Relaxed structures from a DFT study of Cr on Ti's site at the coherent twin boundary through the cations on (111) in TiN (Fm-3m)

They can include metastable forms and reference structures, such as a clean host or a free molecule. Learned potentials proposed many of the starting structures, and made any amorphous part.

A guest at one site (CrN126Ti125, net moment 2.2 μB), relaxed in r2SCAN:
252
Lattice="8.9782 0 0 -4.4891 7.7754 0 0 0 34.3876" pbc="T T T"
Cr 1.496 0.864 1.142
Ti 5.985 3.456 1.145
Ti 1.496 6.048 1.147
Ti 4.492 0.864 1.155
Ti 7.479 0.864 1.155
Ti -0.002 3.458 1.155
Ti 2.994 3.458 1.155
Ti -1.495 6.045 1.155
Ti 4.488 6.045 1.155
N 0.02 1.716 2.352
N 2.972 1.716 2.352
N 5.985 1.728 2.367
N -1.497 4.319 2.367
N 1.496 4.319 2.367
N 4.49 4.319 2.367
N -2.993 6.935 2.352
N 0 6.912 2.367
N 2.993 6.912 2.367
Ti 0.003 0.002 3.583
Ti 2.989 0.002 3.583
Ti 1.496 2.588 3.583
Ti 4.509 2.603 3.588
Ti 7.462 2.603 3.588
Ti 0.006 5.187 3.578
Ti 2.987 5.187 3.578
Ti 5.985 5.161 3.588
Ti 1.496 7.769 3.578
N 1.496 0.864 4.82
N 4.487 0.865 4.814
N 7.484 0.865 4.814
N 0 3.453 4.814
N 2.993 3.453 4.814
N 5.985 3.456 4.825
N -1.499 6.049 4.814
N 1.496 6.048 4.821
N 4.491 6.049 4.814
Ti 0.004 1.725 6.039
Ti 2.988 1.725 6.039
Ti 5.985 1.73 6.033
Ti -1.498 4.319 6.033
Ti 1.496 4.321 6.039
Ti 4.491 4.319 6.033
Ti -2.993 6.917 6.039
Ti 0.001 6.911 6.039
Ti 2.992 6.911 6.039
N 2.994 -0.001 7.228
N 5.985 0.001 7.228
N 8.977 -0.001 7.228
N -1.496 2.592 7.226
N 1.496 2.593 7.228
N 4.489 2.592 7.226
N -2.993 5.184 7.226
N -0.001 5.183 7.228
N 2.994 5.183 7.228
Ti 1.496 0.864 8.522
Ti 4.489 0.865 8.522
Ti 7.482 0.865 8.522
Ti -0.001 3.456 8.522
Ti 2.993 3.456 8.522
Ti 5.985 3.456 8.525
Ti -1.497 6.047 8.522
Ti 1.496 6.048 8.523
Ti 4.49 6.047 8.522
N 2.994 0 9.817
N 5.985 0 9.817
N 8.977 0 9.817
N -1.496 2.592 9.816
N 1.496 2.593 9.817
N 4.489 2.592 9.816
N -2.993 5.184 9.816
N 0 5.184 9.817
N 2.992 5.184 9.817
Ti 0 1.728 11.005
Ti 2.993 1.728 11.005
Ti 5.985 1.727 11.004
Ti -1.496 4.32 11.004
Ti 1.496 4.32 11.006
Ti 4.489 4.32 11.004
Ti -2.993 6.912 11.005
Ti 0 6.911 11.006
Ti 2.993 6.911 11.006
N 1.496 0.864 12.226
N 4.489 0.864 12.226
N 7.482 0.864 12.226
N 0 3.456 12.226
N 2.993 3.456 12.226
N 5.985 3.456 12.225
N -1.497 6.047 12.226
N 1.496 6.048 12.226
N 4.489 6.047 12.226
Ti 0 0 13.465
Ti 2.993 0 13.465
Ti 5.985 0 13.465
Ti -1.496 2.592 13.465
Ti 1.496 2.592 13.465
Ti 4.489 2.592 13.465
Ti -2.993 5.183 13.465
Ti 0 5.184 13.465
Ti 2.992 5.184 13.465
N 0 1.728 14.679
N 2.993 1.728 14.679
N 5.985 1.728 14.679
N -1.496 4.32 14.679
N 1.496 4.32 14.679
N 4.489 4.32 14.679
N -2.993 6.912 14.679
N 0 6.911 14.679
N 2.993 6.911 14.679
Ti 1.496 0.864 15.896
Ti 4.489 0.864 15.895
Ti 7.482 0.864 15.895
Ti 0 3.456 15.895
Ti 2.993 3.456 15.895
Ti 5.985 3.456 15.896
Ti -1.496 6.047 15.895
Ti 1.496 6.048 15.896
Ti 4.489 6.047 15.895
N 0 0 17.121
N 2.993 0 17.121
N 5.985 0 17.121
N -1.496 2.592 17.121
N 1.496 2.592 17.121
N 4.489 2.592 17.121
N -2.993 5.184 17.121
N 0 5.184 17.121
N 2.993 5.184 17.121
Ti 0 1.728 18.346
Ti 2.993 1.728 18.346
Ti 5.985 1.728 18.346
Ti -1.496 4.32 18.346
Ti 1.496 4.319 18.346
Ti 4.489 4.32 18.346
Ti -2.993 6.911 18.346
Ti 0 6.912 18.346
Ti 2.993 6.912 18.346
N 1.496 0.864 19.563
N 4.489 0.864 19.563
N 7.482 0.864 19.563
N 0 3.456 19.563
N 2.993 3.456 19.563
N 5.985 3.456 19.563
N -1.496 6.047 19.563
N 1.496 6.048 19.563
N 4.489 6.047 19.563
Ti 0 0 20.777
Ti 2.993 0 20.777
Ti 5.985 0 20.778
Ti -1.496 2.592 20.778
Ti 1.496 2.592 20.777
Ti 4.489 2.592 20.778
Ti -2.993 5.184 20.778
Ti 0 5.183 20.778
Ti 2.993 5.183 20.778
N 0 1.728 22.016
N 2.993 1.728 22.016
N 5.985 1.728 22.016
N -1.496 4.32 22.016
N 1.496 4.319 22.016
N 4.489 4.32 22.016
N -2.993 6.911 22.016
N 0 6.912 22.016
N 2.993 6.912 22.016
Ti 1.496 0.864 23.235
Ti 4.489 0.864 23.237
Ti 7.482 0.864 23.237
Ti 0 3.456 23.237
Ti 2.993 3.456 23.237
Ti 5.985 3.456 23.236
Ti -1.496 6.048 23.237
Ti 1.496 6.048 23.234
Ti 4.489 6.048 23.237
N 0 0 24.426
N 2.993 0 24.426
N 5.985 0 24.425
N -1.496 2.592 24.426
N 1.496 2.592 24.426
N 4.489 2.592 24.426
N -2.993 5.184 24.426
N 0 5.184 24.425
N 2.992 5.184 24.425
Ti 0 1.728 25.72
Ti 2.992 1.728 25.72
Ti 5.985 1.729 25.721
Ti -1.497 4.319 25.721
Ti 1.496 4.321 25.72
Ti 4.49 4.319 25.721
Ti -2.993 6.912 25.72
Ti 0.001 6.911 25.72
Ti 2.992 6.911 25.72
N 0 0 27.015
N 2.993 0 27.015
N 5.985 0.001 27.015
N -1.497 2.592 27.015
N 1.496 2.592 27.015
N 4.49 2.592 27.015
N -2.993 5.183 27.015
N -0.001 5.183 27.015
N 2.993 5.183 27.015
Ti 1.496 0.864 28.21
Ti 4.488 0.865 28.201
Ti 7.483 0.865 28.201
Ti 0 3.454 28.201
Ti 2.993 3.454 28.201
Ti 5.985 3.456 28.209
Ti -1.498 6.048 28.201
Ti 1.496 6.048 28.2
Ti 4.491 6.048 28.201
N -0.001 1.729 29.423
N 2.994 1.729 29.423
N 5.985 1.726 29.424
N -1.495 4.32 29.424
N 1.496 4.32 29.424
N 4.488 4.32 29.424
N -2.993 6.91 29.423
N 0.001 6.911 29.424
N 2.992 6.911 29.424
Ti 0.003 0.001 30.663
Ti 2.99 0.001 30.663
Ti 5.985 0.006 30.666
Ti -1.493 2.59 30.663
Ti 1.496 2.589 30.663
Ti 4.486 2.59 30.663
Ti -2.993 5.187 30.663
Ti -0.005 5.181 30.666
Ti 2.998 5.181 30.666
N 1.496 0.864 31.877
N 4.488 0.862 31.88
N 7.483 0.862 31.88
N 0.002 3.456 31.88
N 2.99 3.456 31.88
N 5.985 3.456 31.874
N -1.495 6.05 31.88
N 1.496 6.048 31.871
N 4.488 6.05 31.88
Ti -0.002 1.729 33.088
Ti 2.995 1.729 33.088
Ti 5.985 1.728 33.094
Ti -1.497 4.319 33.094
Ti 1.496 4.334 33.083
Ti 4.489 4.319 33.094
Ti -2.993 6.909 33.088
Ti 0.012 6.904 33.083
Ti 2.98 6.904 33.083
N 0.019 0.011 34.33
N 2.974 0.011 34.33
N 5.985 -0.001 34.315
N -1.495 2.591 34.316
N 1.496 2.57 34.33
N 4.488 2.591 34.316
N -2.993 5.185 34.316
N 0 5.184 34.315
N 2.992 5.184 34.315
